Relaxed structures from a DFT study of the asymmetric 44° grain boundary (0 1 -3)/(0 2 -1) in MnP-type NiSi

They can include metastable forms and reference structures, such as a clean host or a free molecule. Learned potentials proposed many of the starting structures, and made any amorphous part.

A form of the boundary (156 Ni and 156 Si atoms), relaxed in r2SCAN:
312
Lattice="10.2221 0 0.0024 0 11.5525 0.0113 4.8579 -1.2939 31.5937" pbc="T T T"
Ni 5.155 10.295 0.462
Ni 10.267 10.295 0.462
Ni 2.517 4.543 0.569
Ni 7.628 4.543 0.569
Si 1.636 0.505 0.846
Si 6.747 0.504 0.846
Si 3.472 2.466 0.848
Si 8.583 2.466 0.848
Si 0.918 6.287 0.773
Si 6.029 6.287 0.773
Si 4.197 8.203 0.755
Si 9.308 8.203 0.755
Ni 2.602 9.962 1.061
Ni 7.713 9.962 1.061
Ni 5.075 4.219 1.162
Ni 10.186 4.219 1.162
Ni 2.525 7.439 2.09
Ni 7.637 7.44 2.089
Ni 5.148 1.738 2.19
Ni 10.259 1.738 2.19
Si 0.918 9.205 2.355
Si 6.029 9.205 2.356
Si 4.205 11.189 2.366
Si 9.316 11.189 2.365
Si 1.631 3.473 2.508
Si 6.742 3.473 2.508
Si 3.473 5.36 2.512
Si 8.584 5.36 2.512
Ni 2.604 1.388 2.73
Ni 7.715 1.388 2.729
Ni 5.078 7.126 2.685
Ni 10.189 7.126 2.685
Ni 2.517 10.414 3.669
Ni 7.628 10.414 3.669
Ni 5.142 4.675 3.891
Ni 10.253 4.675 3.891
Si 0.944 0.622 4.05
Si 6.054 0.622 4.049
Si 1.658 6.389 4.024
Si 6.768 6.389 4.023
Si 3.487 8.324 3.984
Si 8.598 8.324 3.984
Si 4.207 2.59 4.148
Si 9.318 2.59 4.148
Ni 5.068 10.068 4.241
Ni 10.179 10.068 4.24
Ni 2.57 4.299 4.451
Ni 7.681 4.3 4.451
Ni 5.146 7.511 5.319
Ni 10.257 7.51 5.319
Ni 2.488 1.852 5.386
Ni 7.598 1.852 5.383
Si 1.617 9.307 5.546
Si 6.729 9.307 5.547
Si 3.491 11.308 5.545
Si 8.603 11.308 5.544
Si 4.148 5.454 5.844
Si 9.259 5.453 5.845
Ni 5.096 1.442 5.949
Ni 10.208 1.441 5.949
Si 6.015 3.628 5.925
Si 11.126 3.627 5.926
Ni 2.611 7.274 5.919
Ni 7.722 7.272 5.918
Ni 5.141 10.491 6.854
Ni 10.253 10.49 6.854
Si 1.746 0.579 7.081
Si 6.858 0.58 7.08
Ni 2.526 4.71 7.242
Ni 7.635 4.71 7.242
Si 4.18 8.391 7.233
Si 9.289 8.392 7.232
Si 6.163 6.546 7.314
Si 11.274 6.544 7.313
Ni 2.602 10.092 7.412
Ni 7.715 10.096 7.413
Ni 4.991 4.712 7.916
Ni 10.1 4.711 7.918
Ni 6.341 2.607 8.077
Ni 11.455 2.609 8.078
Si 9.618 0.747 8.163
Si 4.507 0.75 8.163
Si 3.591 2.912 8.45
Si 8.702 2.909 8.448
Si 5.92 9.383 8.695
Si 11.031 9.381 8.695
Ni 2.516 7.897 8.809
Ni 7.627 7.899 8.81
Ni 5.039 7.25 9.132
Ni 10.15 7.249 9.131
Si 3.323 5.739 9.279
Si 8.434 5.74 9.279
Si 1.611 0.746 9.46
Si 6.723 0.746 9.462
Si 5.92 4.039 9.905
Si 11.031 4.037 9.905
Ni 4.942 10.982 10.01
Ni 10.054 10.981 10.01
Ni 2.397 10.293 10.066
Ni 7.508 10.293 10.067
Si 4.046 8.845 10.415
Si 9.158 8.845 10.414
Ni 4.984 1.926 10.491
Ni 10.096 1.925 10.492
Ni 2.455 2.548 10.509
Ni 7.565 2.549 10.51
Si 6.676 7.102 10.791
Si 11.787 7.101 10.791
Si 3.328 0.49 11.233
Si 8.439 0.49 11.234
Ni 4.952 5.667 11.228
Ni 10.064 5.667 11.227
Ni 2.404 5.002 11.312
Ni 7.515 5.003 11.312
Si 4.108 3.574 11.81
Si 9.219 3.575 11.81
Si 5.952 10.125 11.818
Si 11.063 10.125 11.818
Ni 2.495 8.694 12.184
Ni 7.606 8.694 12.184
Ni 5.036 8.051 12.344
Ni 10.148 8.05 12.344
Si 6.563 1.787 12.414
Si 11.674 1.787 12.414
Si 3.334 6.58 12.71
Si 8.445 6.58 12.71
Ni 4.948 0.295 12.917
Ni 10.059 0.295 12.917
Ni 2.399 -0.322 13.193
Ni 7.51 -0.323 13.194
Si 5.926 4.927 13.168
Si 11.037 4.926 13.167
Ni 2.484 3.476 13.615
Ni 7.595 3.476 13.614
Si 4.058 9.736 13.587
Si 9.169 9.736 13.587
Ni 5.036 2.831 13.828
Ni 10.147 2.831 13.827
Si 6.645 7.966 14.117
Si 11.756 7.966 14.117
Si 3.367 1.414 14.294
Si 8.479 1.414 14.294
Ni 4.942 6.538 14.489
Ni 10.053 6.538 14.489
Ni 2.39 5.888 14.702
Ni 7.501 5.888 14.702
Si 5.882 -0.452 14.886
Si 10.993 -0.451 14.886
Si 4.083 4.461 15.122
Si 9.194 4.46 15.122
Ni 2.465 9.661 15.378
Ni 7.577 9.661 15.378
Ni 5.023 8.992 15.524
Ni 10.134 8.992 15.524
Si 6.626 2.756 15.601
Si 11.737 2.756 15.601
Si 3.351 7.534 15.993
Si 8.462 7.534 15.993
Ni 4.954 1.297 16.07
Ni 10.065 1.298 16.07
Ni 7.511 0.628 16.216
Ni 12.622 0.628 16.216
Si 5.893 5.829 16.472
Si 11.004 5.829 16.472
Si 4.094 10.741 16.707
Si 9.205 10.741 16.708
Ni 7.586 4.402 16.892
Ni 12.697 4.402 16.891
Ni 5.035 3.752 17.105
Ni 10.145 3.752 17.105
Si 6.609 8.876 17.3
Si 11.72 8.876 17.3
Si 3.331 2.324 17.476
Si 8.442 2.323 17.477
Ni 4.94 7.459 17.766
Ni 10.051 7.459 17.766
Si 5.918 0.554 18.007
Si 11.03 0.553 18.007
Ni 7.493 6.814 17.98
Ni 12.604 6.813 17.979
Si 4.05 5.363 18.426
Si 9.161 5.363 18.426
Ni 7.577 10.612 18.4
Ni 12.688 10.612 18.401
Ni 5.028 9.995 18.677
Ni 10.139 9.995 18.677
Si 6.642 3.709 18.883
Si 11.754 3.71 18.883
Ni 4.94 2.239 19.25
Si 3.413 8.503 19.18
Si 8.525 8.503 19.18
Ni 10.051 2.239 19.25
Ni 7.481 1.595 19.41
Ni 12.592 1.596 19.41
Si 4.025 0.165 19.776
Si 9.136 0.165 19.776
Si 5.868 6.715 19.784
Si 10.979 6.715 19.783
Ni 7.572 5.287 20.281
Ni 12.683 5.287 20.282
Ni 5.024 4.622 20.367
Ni 10.135 4.622 20.366
Si 6.648 9.8 20.36
Si 11.759 9.8 20.361
Si 3.3 3.188 20.803
Si 8.411 3.188 20.803
Ni 7.522 7.74 21.084
Ni 12.633 7.742 21.084
Ni 4.991 8.364 21.102
Ni 10.103 8.363 21.103
Si 5.929 1.445 21.179
Si 11.041 1.445 21.179
Ni 7.58 -0.003 21.526
Ni 12.691 -0.003 21.527
Ni 5.033 -0.692 21.584
Ni 10.145 -0.693 21.583
Si 4.056 6.252 21.689
Si 9.167 6.251 21.689
Si 8.365 9.543 22.132
Si 13.477 9.543 22.133
Si 6.654 4.55 22.315
Si 11.764 4.55 22.315
Ni 4.937 3.04 22.462
Ni 10.048 3.04 22.462
Ni 7.46 2.391 22.784
Ni 12.572 2.392 22.784
Si 4.056 0.908 22.899
Si 9.167 0.907 22.899
Si 6.385 7.381 23.145
Si 11.497 7.377 23.144
Si 5.469 9.542 23.43
Si 10.58 9.539 23.431
Ni 3.632 7.681 23.516
Ni 8.746 7.683 23.516
Ni 4.987 5.578 23.676
Ni 10.097 5.577 23.677
Ni 7.372 0.194 24.181
Ni 12.485 0.197 24.182
Si 3.813 3.746 24.281
Si 8.924 3.744 24.28
Si 5.798 1.898 24.362
Si 10.908 1.898 24.361
Ni 7.452 5.58 24.352
Ni 12.562 5.58 24.352
Si 8.23 9.709 24.514
Si 13.341 9.711 24.512
Ni 4.834 -0.201 24.74
Ni 9.946 -0.201 24.74
Ni 4.88 8.848 25.644
Ni 9.991 8.848 25.645
Ni 7.365 3.018 25.676
Ni 12.476 3.016 25.675
Si 5.828 4.836 25.749
Si 10.94 4.835 25.749
Si 3.962 6.662 25.668
Si 9.073 6.662 25.668
Si 11.597 -1.018 26.049
Si 8.359 0.983 26.046
Si 13.471 0.983 26.048
Si 6.484 -1.019 26.05
Ni 7.49 8.437 26.21
Ni 12.599 8.437 26.208
Ni 4.831 2.779 26.275
Ni 9.942 2.778 26.275
Ni 7.406 5.99 27.143
Ni 12.517 5.99 27.143
Ni 4.909 0.222 27.354
Ni 10.02 0.222 27.353
Si 5.77 7.7 27.446
Si 10.881 7.7 27.446
Si 9.033 9.668 27.544
Si 14.144 9.667 27.544
Si 6.489 1.965 27.61
Si 11.601 1.965 27.61
Si 8.319 3.901 27.571
Si 13.429 3.9 27.57
Ni 4.834 5.615 27.703
Ni 9.945 5.615 27.703
Ni 7.459 -0.125 27.924
Ni 12.57 -0.125 27.925
Ni 4.898 3.164 28.909
Ni 10.01 3.164 28.909
Ni 7.373 8.902 28.864
Ni 12.483 8.902 28.864
Si 6.503 4.93 29.082
Si 11.614 4.93 29.082
Si 8.345 6.816 29.086
Si 13.456 6.816 29.086
Si 5.772 -0.899 29.228
Si 10.882 -0.899 29.228
Si 9.058 1.084 29.238
Si 14.169 1.084 29.238
Ni 4.829 8.551 29.403
Ni 9.94 8.551 29.403
Ni 7.451 2.85 29.504
Ni 12.562 2.85 29.504
Ni 4.902 6.07 30.431
Ni 10.013 6.07 30.431
Ni 7.374 0.328 30.533
Ni 12.485 0.328 30.533
Si 6.505 7.824 30.746
Si 11.616 7.824 30.746
Si 8.34 9.785 30.748
Si 13.451 9.785 30.748
Si 5.779 2.087 30.838
Si 10.89 2.087 30.838
Si 9.058 4.002 30.821
Si 14.169 4.002 30.821
Ni 7.46 5.747 31.025
Ni 12.571 5.747 31.025
Ni 4.821 -0.005 31.132
Ni 9.932 -0.005 31.132
